Relaxed structures: Fm-3m CaF2(111) on F-43m ZnS(111)A

4 cells of CaF2(111) on 4 of ZnS(111)A, with [1-10] along [10-1]; the film is strained by −1.0% and −1.0% in the plane and +1.1% along its normal. The learned potential PET-MAD placed the film on the substrate, for up to three pairs of terminations. DFT then relaxed up to 6 Å on each side of the interface, with the rest of the substrate held and the rest of the film rigid, and the same atoms of each slab alone.

The interface (24 Ca, 48 F, 32 S and 32 Zn atoms), relaxed in r2SCAN+rVV10:
136
Lattice="7.595 0 0 -3.7975 6.5775 0 0 0 56" pbc="T T F"
Zn -0.002 6.574 6.767
S 3.798 4.388 7.5
S 1.969 1.057 7.584
S 5.622 1.058 7.577
S 0.003 4.468 7.597
Zn -0.002 2.191 8.168
Zn 3.796 2.352 8.48
Zn -2.036 5.405 8.485
Zn 2.04 5.409 8.482
S 0 2.194 10.575
S 3.797 2.2 10.778
S -1.904 5.479 10.784
S 1.905 5.481 10.78
Zn 0.001 0.033 11.494
Zn 3.798 0.003 11.501
Zn -1.873 3.274 11.493
Zn 1.873 3.276 11.492
S 0 0 13.819
S 3.798 0 13.819
S -1.899 3.289 13.819
S 1.899 3.289 13.819
Zn 1.899 1.096 14.595
Zn 5.696 1.096 14.595
Zn 0 4.385 14.595
Zn 3.797 4.385 14.595
S 1.899 1.096 16.92
S 5.696 1.096 16.92
S 0 4.385 16.92
S 3.797 4.385 16.92
Zn 0 2.192 17.695
Zn 3.797 2.192 17.695
Zn -1.899 5.481 17.695
Zn 1.899 5.481 17.695
S 0 2.192 20.021
S 3.797 2.192 20.021
S -1.899 5.481 20.021
S 1.899 5.481 20.021
Zn 0 0 20.796
Zn 3.798 0 20.796
Zn -1.899 3.289 20.796
Zn 1.899 3.289 20.796
S 0 0 23.121
S 3.798 0 23.121
S -1.899 3.289 23.121
S 1.899 3.289 23.121
Zn 1.899 1.096 23.897
Zn 5.696 1.096 23.897
Zn 0 4.385 23.897
Zn 3.797 4.385 23.897
S 1.892 1.091 26.214
S 5.702 1.091 26.214
S -0.001 4.384 26.239
S 3.797 4.39 26.214
Zn 3.797 2.191 26.926
Zn -0.001 2.178 27.033
Zn -1.911 5.486 27.033
Zn 1.91 5.486 27.033
S 3.796 2.189 29.292
S -0.002 2.028 29.355
S -2.041 5.559 29.356
S 2.037 5.559 29.356
Zn -1.796 3.346 29.601
Zn 1.792 3.346 29.601
Zn -0.002 6.453 29.601
F 1.899 3.281 31.751
F 5.691 3.281 31.751
F -0.003 6.575 31.751
F 3.795 6.571 32.004
Ca -0.003 2.153 32.555
Ca 3.795 2.187 32.588
Ca -1.931 5.492 32.555
Ca 1.925 5.492 32.555
F -0.003 4.379 33.331
F 1.943 1.117 33.369
F 5.646 1.117 33.369
F 3.795 4.325 33.37
F -0.003 2.178 34.895
F 3.794 2.186 34.943
F -1.908 5.478 34.895
F 1.902 5.478 34.895
Ca 1.896 1.089 35.716
Ca 5.693 1.089 35.717
Ca -0.003 4.378 35.696
Ca 3.794 4.378 35.717
F -1.893 3.287 36.504
F 1.887 3.287 36.504
F -0.003 6.561 36.504
F 3.794 6.571 36.508
F 1.896 1.089 38.066
F 5.693 1.089 38.066
F -0.003 4.377 38.066
F 3.794 4.377 38.066
Ca 1.896 3.281 38.868
Ca 5.693 3.281 38.868
Ca -0.003 6.57 38.868
Ca 3.794 6.57 38.868
F -0.003 2.185 39.669
F 3.794 2.185 39.669
F -1.902 5.473 39.669
F 1.895 5.473 39.669
F 1.895 3.281 41.235
F 5.693 3.281 41.235
F -0.003 6.57 41.235
F 3.794 6.57 41.235
Ca -0.003 2.185 42.037
Ca 3.794 2.185 42.037
Ca -1.902 5.474 42.037
Ca 1.896 5.474 42.037
F 1.896 1.089 42.839
F 5.693 1.089 42.839
F -0.003 4.377 42.839
F 3.794 4.377 42.839
F -0.003 2.183 44.407
F 3.794 2.183 44.407
F -1.902 5.472 44.407
F 1.895 5.472 44.407
Ca 1.892 1.088 45.214
Ca 5.69 1.088 45.214
Ca -0.007 4.377 45.214
Ca 3.791 4.377 45.214
F 1.896 3.281 46.014
F 5.693 3.281 46.014
F -0.003 6.57 46.014
F 3.795 6.57 46.014
F 1.899 1.089 47.556
F 5.696 1.089 47.556
F 0 4.377 47.556
F 3.798 4.377 47.556
Ca 1.897 3.28 48.364
Ca 5.694 3.28 48.364
Ca -0.002 6.569 48.364
Ca 3.796 6.569 48.364
F 0 2.187 49.193
F 3.798 2.187 49.193
F -1.899 5.476 49.193
F 1.899 5.476 49.193

The strained slab of Fm-3m CaF2(111) alone (24 Ca and 48 F atoms), relaxed in r2SCAN+rVV10:
72
Lattice="7.595 0 0 -3.7975 6.5775 0 0 0 30.72" pbc="T T F"
F 1.891 3.274 6.645
F 5.689 3.274 6.645
F -0.008 6.561 6.646
F 3.789 6.562 6.647
Ca -0.008 2.177 7.462
Ca 3.789 2.178 7.461
Ca -1.906 5.465 7.462
Ca 1.89 5.466 7.462
F 1.891 1.082 8.267
F 5.687 1.082 8.267
F -0.008 4.37 8.268
F 3.789 4.369 8.267
F -0.008 2.177 9.809
F 3.789 2.177 9.81
F -1.908 5.467 9.809
F 1.891 5.467 9.808
Ca 1.89 1.081 10.613
Ca 5.687 1.081 10.613
Ca -0.009 4.37 10.614
Ca 3.788 4.37 10.614
F 1.889 3.274 11.414
F 5.687 3.274 11.414
F -0.009 6.562 11.414
F 3.788 6.562 11.414
F 1.889 1.081 12.976
F 5.686 1.081 12.976
F -0.01 4.37 12.976
F 3.788 4.37 12.976
Ca 1.889 3.274 13.778
Ca 5.686 3.274 13.778
Ca -0.01 6.562 13.778
Ca 3.788 6.562 13.778
F -0.01 2.177 14.579
F 3.788 2.177 14.579
F -1.909 5.466 14.579
F 1.889 5.466 14.579
F 1.889 3.273 16.145
F 5.686 3.273 16.145
F -0.01 6.562 16.145
F 3.788 6.562 16.145
Ca -0.01 2.177 16.947
Ca 3.788 2.177 16.947
Ca -1.908 5.466 16.947
Ca 1.889 5.466 16.947
F 1.889 1.081 17.749
F 5.686 1.081 17.749
F -0.01 4.37 17.749
F 3.788 4.37 17.749
F -0.01 2.176 19.317
F 3.788 2.176 19.317
F -1.909 5.464 19.317
F 1.889 5.464 19.317
Ca 1.885 1.081 20.124
Ca 5.683 1.081 20.124
Ca -0.013 4.37 20.124
Ca 3.784 4.37 20.124
F 1.889 3.274 20.924
F 5.687 3.274 20.924
F -0.009 6.562 20.924
F 3.788 6.562 20.924
F 1.892 1.081 22.466
F 5.69 1.081 22.466
F -0.007 4.37 22.466
F 3.791 4.37 22.466
Ca 1.89 3.272 23.274
Ca 5.688 3.272 23.274
Ca -0.008 6.561 23.274
Ca 3.789 6.561 23.274
F -0.007 2.18 24.103
F 3.791 2.18 24.103
F -1.905 5.468 24.103
F 1.892 5.468 24.103

The interface (24 Ca, 48 F, 32 S and 32 Zn atoms), relaxed in r2SCAN+rVV10:
136
Lattice="7.595 0 0 -3.7975 6.5775 0 0 0 57.6" pbc="T T F"
S 1.9 1.062 7.203
S -0.032 4.409 7.205
S 3.834 4.409 7.204
Zn 0.385 2.419 8.137
Zn 3.415 2.419 8.134
Zn 1.9 5.043 8.135
Zn -1.897 5.488 8.078
S -0.017 2.185 10.401
S 3.81 2.186 10.399
S -1.898 5.483 10.423
S 1.898 5.5 10.399
Zn -1.901 3.311 11.179
Zn 1.896 3.291 11.191
Zn -3.78 6.568 11.18
Zn -0.018 6.57 11.179
S 0 0 13.508
S 3.798 0 13.508
S -1.899 3.289 13.508
S 1.899 3.289 13.508
Zn 1.899 1.096 14.283
Zn 5.696 1.096 14.283
Zn 0 4.385 14.283
Zn 3.797 4.385 14.283
S 1.899 1.096 16.609
S 5.696 1.096 16.609
S 0 4.385 16.609
S 3.797 4.385 16.609
Zn 0 2.192 17.384
Zn 3.797 2.192 17.384
Zn -1.899 5.481 17.384
Zn 1.899 5.481 17.384
S 0 2.192 19.709
S 3.797 2.192 19.709
S -1.899 5.481 19.709
S 1.899 5.481 19.709
Zn 0 0 20.484
Zn 3.798 0 20.484
Zn -1.899 3.289 20.484
Zn 1.899 3.289 20.484
S 0 0 22.81
S 3.798 0 22.81
S -1.899 3.289 22.81
S 1.899 3.289 22.81
Zn 1.899 1.096 23.585
Zn 5.696 1.096 23.585
Zn 0 4.385 23.585
Zn 3.797 4.385 23.585
S 1.96 1.132 25.924
S 5.636 1.132 25.923
S 3.798 4.315 25.924
S 0.001 4.386 25.875
Zn 0.001 2.176 26.571
Zn -1.913 5.491 26.572
Zn 1.914 5.491 26.571
Zn 3.798 2.193 27.015
S 0.001 2.183 28.877
S -1.907 5.489 28.877
S 1.91 5.489 28.877
Zn 0.002 0.002 29.19
S 3.799 2.194 29.493
Zn -1.704 3.402 29.962
Zn 1.708 3.402 29.962
Zn 0.002 6.357 29.963
S 0.002 4.386 31.306
F 0.002 0.007 32.739
F 3.8 0.167 32.978
F 2.04 3.216 32.984
F 5.559 3.216 32.982
Ca 0.002 2.216 33.712
Ca -1.884 5.481 33.712
Ca 1.888 5.481 33.712
Ca 3.8 2.199 33.874
F 0.002 4.393 34.539
F 1.829 1.062 34.575
F 5.77 1.062 34.575
F 3.8 4.476 34.575
F 0.002 2.22 36.103
F 3.799 2.2 36.137
F -1.88 5.479 36.104
F 1.884 5.479 36.104
Ca 1.888 1.097 36.911
Ca 5.711 1.097 36.911
Ca 0.002 4.393 36.907
Ca 3.8 4.407 36.911
F 0.002 0.008 37.709
F 3.8 0.011 37.712
F -1.9 3.294 37.712
F 1.904 3.294 37.712
F 1.901 1.104 39.268
F 5.698 1.104 39.268
F 0.002 4.393 39.268
F 3.799 4.393 39.268
Ca 0.002 0.008 40.07
Ca 3.8 0.008 40.07
Ca -1.897 3.297 40.07
Ca 1.901 3.297 40.07
F 0.002 2.2 40.872
F 3.8 2.2 40.872
F -1.897 5.489 40.872
F 1.901 5.489 40.872
F 0.002 0.008 42.438
F 3.8 0.008 42.438
F -1.897 3.296 42.438
F 1.901 3.296 42.438
Ca 0.002 2.2 43.24
Ca 3.8 2.2 43.24
Ca -1.897 5.489 43.24
Ca 1.901 5.489 43.24
F 1.901 1.104 44.041
F 5.698 1.104 44.041
F 0.002 4.393 44.041
F 3.799 4.393 44.041
F 0.002 2.199 45.609
F 3.799 2.199 45.609
F -1.897 5.487 45.609
F 1.901 5.487 45.609
Ca 1.897 1.104 46.416
Ca 5.695 1.104 46.416
Ca -0.001 4.392 46.416
Ca 3.796 4.392 46.416
F 0.002 0.008 47.217
F 3.8 0.008 47.217
F -1.896 3.296 47.217
F 1.901 3.296 47.217
F 1.904 1.104 48.758
F 5.701 1.104 48.758
F 0.005 4.393 48.758
F 3.803 4.393 48.758
Ca 0.003 0.006 49.566
Ca 3.801 0.006 49.566
Ca -1.895 3.295 49.566
Ca 1.902 3.295 49.566
F 0.005 2.203 50.395
F 3.803 2.203 50.395
F -1.893 5.491 50.395
F 1.904 5.491 50.395
